Relaxed structures from a DFT study of CoCp(CO)2 adsorbed on amorphous Al2O3 with 7.2 F per nm²

They can include metastable forms and reference structures, such as a clean host or a free molecule. Learned potentials proposed many of the starting structures, and made any amorphous part.

A slab (Al36C7CoF8H11O55), relaxed in r2SCAN+rVV10 with the first 52 atoms held:
118
Lattice="10.3634 0 0 -0.0736 10.699 0 0 0 32" pbc="T T F"
H 0.559 4.656 5
H 9.607 0.713 5.199
H 5.632 10.403 5.731
O 0.467 5.129 5.829
O 9.748 10.666 5.761
H 9.216 6.821 6.071
O 5.081 10.394 6.52
H 5.85 3.325 6.611
H 1.074 0.032 6.696
O 8.667 6.339 6.703
O 9.895 2.857 6.856
O 7.309 9.059 6.923
O 7.394 1.112 7.008
O 5.21 2.731 7.013
O 2.407 3.369 7.13
Al 9.449 4.684 7.081
Al 1.776 5.05 7.104
O 2.843 6.349 7.106
Al 8.641 10.293 7.097
O 1.708 0.529 7.281
Al 1.059 2.227 7.485
Al 5.694 1.061 7.626
O 7.882 4.029 7.639
O 9.609 8.793 7.656
Al 8.473 2.212 7.85
Al 5.698 9.097 7.78
Al 8.071 7.673 7.858
O 3.776 9.044 8.201
Al 3.864 3.176 8.336
O 0.419 4.942 8.326
O 9.387 0.712 8.424
Al 3.141 7.388 8.432
O 4.031 1.361 8.509
O 6.329 7.542 8.528
Al 2.936 10.63 8.5
O 5.972 10.427 8.972
Al 6.879 4.149 9.114
O 0.801 2.328 9.245
O 5.134 4.168 9.174
Al 10.305 8.272 9.16
O 1.593 7.613 9.329
O 9.011 7.104 9.36
O 7.605 2.534 9.503
O 2.728 4.054 9.619
Al 0.226 0.58 9.739
O 4.096 6.629 9.674
Al 0.954 4.024 9.782
O 1.936 10.629 9.955
O 7.274 5.504 10.122
Al 5.875 6.843 10.183
O 9.971 9.604 10.252
Al 4.009 4.947 10.604
Al 8.877 5.945 10.707
Al 5.896 10.093 10.683
O 10.067 4.609 10.884
Al 8.137 1.842 11.038
Al 1.988 7.238 11.044
O 9.81 1.258 11.234
O 6.346 8.374 11.205
O 7.017 0.566 11.472
O 2.483 5.625 11.527
O 5.216 5.715 11.638
O 0.307 7.439 11.657
Al 2.599 10.423 11.692
O 4.464 10.549 11.665
Al 10.08 9.14 11.904
O 2.765 8.528 11.984
O 8.062 3.231 12.113
O 2.306 1.423 12.334
O 5.239 2.476 12.32
O 8.62 5.918 12.523
O 0.894 10.188 12.599
Al 9.558 4.288 12.71
Al 0.447 1.208 12.764
Al 5.741 0.692 12.934
F 0.427 3.005 12.899
Al 7.058 8.456 12.941
Al 3.623 2.328 13.046
O 8.843 8.532 12.958
Al 6.665 3.155 13.208
Al 2.271 5.222 13.268
Al 5.148 5.94 13.374
Al 9.974 6.958 13.356
O 0.563 5.434 13.47
O 3.225 3.871 13.588
O 6.614 9.98 13.649
Al 2.772 8.132 13.731
O 3.482 6.515 13.843
O 6.486 7.05 13.818
O 6.191 4.637 13.974
F 4.275 1.038 14.073
O 9.508 1.188 14.08
O 6.831 1.669 14.116
F 1.07 7.876 14.156
O 8.744 4.107 14.382
Al 7.676 5.643 14.353
Al 7.927 0.344 14.556
F 3.446 9.322 14.625
F 9.017 6.744 14.858
Al 9.441 2.674 15.179
F 0.64 2.957 15.692
F 8.173 10.09 15.867
H 5.439 2.048 16.063
H 2.824 2.751 16.309
O 7.174 5.661 16.275
F 8.369 2.147 16.353
C 6.21 5.194 16.776
C 4.949 2.453 16.935
O 3.147 6.788 16.948
C 3.599 2.817 17.058
C 3.821 5.877 17.128
Co 4.82 4.49 17.38
C 5.61 2.77 18.175
H 6.662 2.619 18.361
C 3.416 3.36 18.38
H 2.486 3.749 18.764
C 4.649 3.296 19.081
H 4.83 3.627 20.09

A slab (Al36C7CoF8H11O55), relaxed in r2SCAN+rVV10 with the first 52 atoms held:
118
Lattice="10.3634 0 0 -0.0736 10.699 0 0 0 32" pbc="T T F"
H 0.559 4.656 5
H 9.607 0.713 5.199
H 5.632 10.403 5.731
O 0.467 5.129 5.829
O 9.748 10.666 5.761
H 9.216 6.821 6.071
O 5.081 10.394 6.52
H 5.85 3.325 6.611
H 1.074 0.032 6.696
O 8.667 6.339 6.703
O 9.895 2.857 6.856
O 7.309 9.059 6.923
O 7.394 1.112 7.008
O 5.21 2.731 7.013
O 2.407 3.369 7.13
Al 9.449 4.684 7.081
Al 1.776 5.05 7.104
O 2.843 6.349 7.106
Al 8.641 10.293 7.097
O 1.708 0.529 7.281
Al 1.059 2.227 7.485
Al 5.694 1.061 7.626
O 7.882 4.029 7.639
O 9.609 8.793 7.656
Al 8.473 2.212 7.85
Al 5.698 9.097 7.78
Al 8.071 7.673 7.858
O 3.776 9.044 8.201
Al 3.864 3.176 8.336
O 0.419 4.942 8.326
O 9.387 0.712 8.424
Al 3.141 7.388 8.432
O 4.031 1.361 8.509
O 6.329 7.542 8.528
Al 2.936 10.63 8.5
O 5.972 10.427 8.972
Al 6.879 4.149 9.114
O 0.801 2.328 9.245
O 5.134 4.168 9.174
Al 10.305 8.272 9.16
O 1.593 7.613 9.329
O 9.011 7.104 9.36
O 7.605 2.534 9.503
O 2.728 4.054 9.619
Al 0.226 0.58 9.739
O 4.096 6.629 9.674
Al 0.954 4.024 9.782
O 1.936 10.629 9.955
O 7.274 5.504 10.122
Al 5.875 6.843 10.183
O 9.971 9.604 10.252
Al 4.009 4.947 10.604
Al 8.877 5.943 10.709
Al 5.895 10.09 10.681
O 10.069 4.606 10.889
Al 8.134 1.841 11.043
Al 1.987 7.232 11.04
O 9.813 1.267 11.227
O 6.344 8.378 11.212
O 7.019 0.557 11.471
O 2.484 5.624 11.533
O 5.216 5.717 11.639
O 0.306 7.433 11.656
Al 2.603 10.427 11.684
O 4.463 10.548 11.661
Al 10.077 9.137 11.903
O 2.77 8.527 11.973
O 8.053 3.24 12.109
O 2.305 1.425 12.332
O 5.221 2.487 12.3
O 8.615 5.901 12.532
O 0.903 10.18 12.587
Al 0.455 1.201 12.748
Al 9.555 4.279 12.714
Al 5.752 0.696 12.93
F 0.428 3.003 12.928
O 8.84 8.518 12.946
Al 7.057 8.486 12.96
Al 3.62 2.328 13.056
Al 6.638 3.168 13.191
Al 2.267 5.221 13.276
Al 5.146 5.957 13.374
Al 9.964 6.954 13.351
O 0.556 5.43 13.474
O 3.224 3.875 13.593
Al 2.752 8.134 13.709
O 6.591 9.994 13.693
O 3.476 6.528 13.847
O 6.492 7.057 13.811
O 9.526 1.168 14.043
O 6.173 4.645 13.989
F 4.279 1.03 14.065
O 6.826 1.681 14.073
F 1.057 7.872 14.155
Al 7.672 5.634 14.338
O 8.728 4.085 14.399
Al 7.93 0.407 14.653
F 3.353 9.332 14.654
F 9.015 6.735 14.86
Al 9.421 2.629 15.145
F 8.236 9.897 15.749
F 0.52 2.926 15.855
H 5.308 9.724 16.02
F 8.298 1.782 16.132
O 7.17 5.676 16.269
C 6.33 6.326 16.786
O 2.996 5.449 16.857
C 5.212 9.326 17.018
C 3.852 6.17 17.105
H 3.014 9.156 17.273
Co 5.13 7.284 17.445
H 7.325 9.012 17.627
C 4.004 9.011 17.675
C 6.279 8.924 17.876
C 4.32 8.452 18.97
C 5.719 8.413 19.097
H 3.601 8.104 19.695
H 6.276 8.026 19.936

A slab (Al36C7CoF8H11O55), relaxed in r2SCAN+rVV10 with the first 52 atoms held:
118
Lattice="10.3634 0 0 -0.0736 10.699 0 0 0 32" pbc="T T F"
H 0.559 4.656 5
H 9.607 0.713 5.199
H 5.632 10.403 5.731
O 0.467 5.129 5.829
O 9.748 10.666 5.761
H 9.216 6.821 6.071
O 5.081 10.394 6.52
H 5.85 3.325 6.611
H 1.074 0.032 6.696
O 8.667 6.339 6.703
O 9.895 2.857 6.856
O 7.309 9.059 6.923
O 7.394 1.112 7.008
O 5.21 2.731 7.013
O 2.407 3.369 7.13
Al 9.449 4.684 7.081
Al 1.776 5.05 7.104
O 2.843 6.349 7.106
Al 8.641 10.293 7.097
O 1.708 0.529 7.281
Al 1.059 2.227 7.485
Al 5.694 1.061 7.626
O 7.882 4.029 7.639
O 9.609 8.793 7.656
Al 8.473 2.212 7.85
Al 5.698 9.097 7.78
Al 8.071 7.673 7.858
O 3.776 9.044 8.201
Al 3.864 3.176 8.336
O 0.419 4.942 8.326
O 9.387 0.712 8.424
Al 3.141 7.388 8.432
O 4.031 1.361 8.509
O 6.329 7.542 8.528
Al 2.936 10.63 8.5
O 5.972 10.427 8.972
Al 6.879 4.149 9.114
O 0.801 2.328 9.245
O 5.134 4.168 9.174
Al 10.305 8.272 9.16
O 1.593 7.613 9.329
O 9.011 7.104 9.36
O 7.605 2.534 9.503
O 2.728 4.054 9.619
Al 0.226 0.58 9.739
O 4.096 6.629 9.674
Al 0.954 4.024 9.782
O 1.936 10.629 9.955
O 7.274 5.504 10.122
Al 5.875 6.843 10.183
O 9.971 9.604 10.252
Al 4.009 4.947 10.604
Al 8.878 5.939 10.702
Al 5.89 10.094 10.684
O 10.07 4.598 10.889
Al 8.13 1.845 11.046
Al 1.994 7.238 11.041
O 9.809 1.27 11.232
O 6.337 8.377 11.216
O 7.01 0.566 11.472
O 2.482 5.624 11.533
O 5.216 5.713 11.643
O 0.315 7.439 11.652
Al 2.602 10.431 11.69
O 4.46 10.557 11.663
Al 10.082 9.14 11.902
O 2.772 8.529 11.978
O 8.043 3.244 12.112
O 2.296 1.434 12.336
O 5.215 2.503 12.319
O 8.62 5.912 12.508
O 0.903 10.184 12.59
Al 9.531 4.292 12.713
Al 0.448 1.201 12.754
Al 5.748 0.698 12.94
O 8.841 8.523 12.939
F 0.395 3.002 12.968
Al 7.059 8.476 12.959
Al 3.612 2.331 13.069
Al 6.638 3.176 13.206
Al 2.257 5.223 13.272
Al 9.948 6.953 13.324
Al 5.144 5.964 13.373
O 0.545 5.432 13.489
O 3.185 3.865 13.622
Al 2.754 8.139 13.721
O 6.603 9.991 13.683
O 3.47 6.522 13.849
O 6.493 7.052 13.826
O 6.149 4.647 14.021
F 4.278 1.032 14.067
O 9.523 1.153 14.066
O 6.837 1.68 14.079
F 1.053 7.87 14.152
O 8.698 4.088 14.4
Al 7.63 5.63 14.463
F 3.385 9.33 14.646
Al 7.911 0.373 14.658
F 8.993 6.763 14.839
Al 9.388 2.619 15.134
F 8.234 9.889 15.776
F 0.421 3.009 15.94
F 8.286 1.801 16.166
H 9.982 5.345 16.539
O 5.111 7.378 16.476
O 5.601 3.212 16.677
C 5.973 6.659 16.706
C 6.256 4.133 16.841
Co 7.193 5.548 17.198
H 8.924 7.756 17.204
C 9.284 5.551 17.333
C 8.746 6.812 17.699
H 8.895 3.514 18.151
C 8.716 4.578 18.2
C 7.891 6.617 18.842
C 7.872 5.246 19.153
H 7.326 7.392 19.336
H 7.298 4.769 19.931

A slab (Al36C7CoF8H11O55), relaxed in r2SCAN+rVV10 with the first 52 atoms held:
118
Lattice="10.3634 0 0 -0.0736 10.699 0 0 0 32" pbc="T T F"
H 0.559 4.656 5
H 9.607 0.713 5.199
H 5.632 10.403 5.731
O 0.467 5.129 5.829
O 9.748 10.666 5.761
H 9.216 6.821 6.071
O 5.081 10.394 6.52
H 5.85 3.325 6.611
H 1.074 0.032 6.696
O 8.667 6.339 6.703
O 9.895 2.857 6.856
O 7.309 9.059 6.923
O 7.394 1.112 7.008
O 5.21 2.731 7.013
O 2.407 3.369 7.13
Al 9.449 4.684 7.081
Al 1.776 5.05 7.104
O 2.843 6.349 7.106
Al 8.641 10.293 7.097
O 1.708 0.529 7.281
Al 1.059 2.227 7.485
Al 5.694 1.061 7.626
O 7.882 4.029 7.639
O 9.609 8.793 7.656
Al 8.473 2.212 7.85
Al 5.698 9.097 7.78
Al 8.071 7.673 7.858
O 3.776 9.044 8.201
Al 3.864 3.176 8.336
O 0.419 4.942 8.326
O 9.387 0.712 8.424
Al 3.141 7.388 8.432
O 4.031 1.361 8.509
O 6.329 7.542 8.528
Al 2.936 10.63 8.5
O 5.972 10.427 8.972
Al 6.879 4.149 9.114
O 0.801 2.328 9.245
O 5.134 4.168 9.174
Al 10.305 8.272 9.16
O 1.593 7.613 9.329
O 9.011 7.104 9.36
O 7.605 2.534 9.503
O 2.728 4.054 9.619
Al 0.226 0.58 9.739
O 4.096 6.629 9.674
Al 0.954 4.024 9.782
O 1.936 10.629 9.955
O 7.274 5.504 10.122
Al 5.875 6.843 10.183
O 9.971 9.604 10.252
Al 4.009 4.947 10.604
Al 8.877 5.945 10.707
Al 5.897 10.093 10.683
O 10.066 4.608 10.883
Al 8.137 1.843 11.039
Al 1.988 7.238 11.044
O 9.81 1.258 11.234
O 6.347 8.374 11.205
O 7.016 0.566 11.472
O 2.484 5.625 11.528
O 5.217 5.715 11.638
O 0.308 7.44 11.657
Al 2.599 10.423 11.692
O 4.464 10.548 11.665
Al 10.081 9.14 11.904
O 2.766 8.529 11.984
O 8.06 3.23 12.114
O 2.306 1.423 12.335
O 5.239 2.475 12.324
O 8.62 5.918 12.523
O 0.895 10.188 12.599
Al 9.558 4.288 12.709
Al 0.448 1.208 12.763
Al 5.741 0.692 12.934
F 0.427 3.005 12.897
Al 7.059 8.455 12.941
Al 3.622 2.327 13.05
O 8.844 8.533 12.958
Al 6.665 3.154 13.212
Al 2.272 5.222 13.269
Al 5.149 5.939 13.374
Al 9.975 6.958 13.356
O 0.564 5.434 13.469
O 3.228 3.873 13.59
O 6.614 9.979 13.649
Al 2.773 8.131 13.731
O 3.483 6.515 13.843
O 6.487 7.049 13.818
O 6.192 4.637 13.976
F 4.273 1.032 14.072
O 9.507 1.187 14.08
O 6.83 1.668 14.12
F 1.071 7.876 14.155
O 8.747 4.107 14.382
Al 7.677 5.643 14.354
Al 7.926 0.344 14.555
F 3.446 9.319 14.63
F 9.019 6.745 14.857
Al 9.448 2.675 15.177
F 0.651 2.952 15.681
F 8.171 10.096 15.871
H 5.249 2.005 16.044
O 7.185 5.66 16.276
F 8.384 2.154 16.361
H 2.71 2.79 16.585
C 6.234 5.18 16.791
C 4.879 2.426 16.965
O 3.155 6.733 16.955
C 3.842 5.834 17.148
C 3.564 2.833 17.244
Co 4.862 4.466 17.421
C 5.689 2.724 18.115
H 6.751 2.545 18.175
C 3.551 3.372 18.584
C 4.853 3.275 19.13
H 2.685 3.787 19.076
H 5.164 3.598 20.11
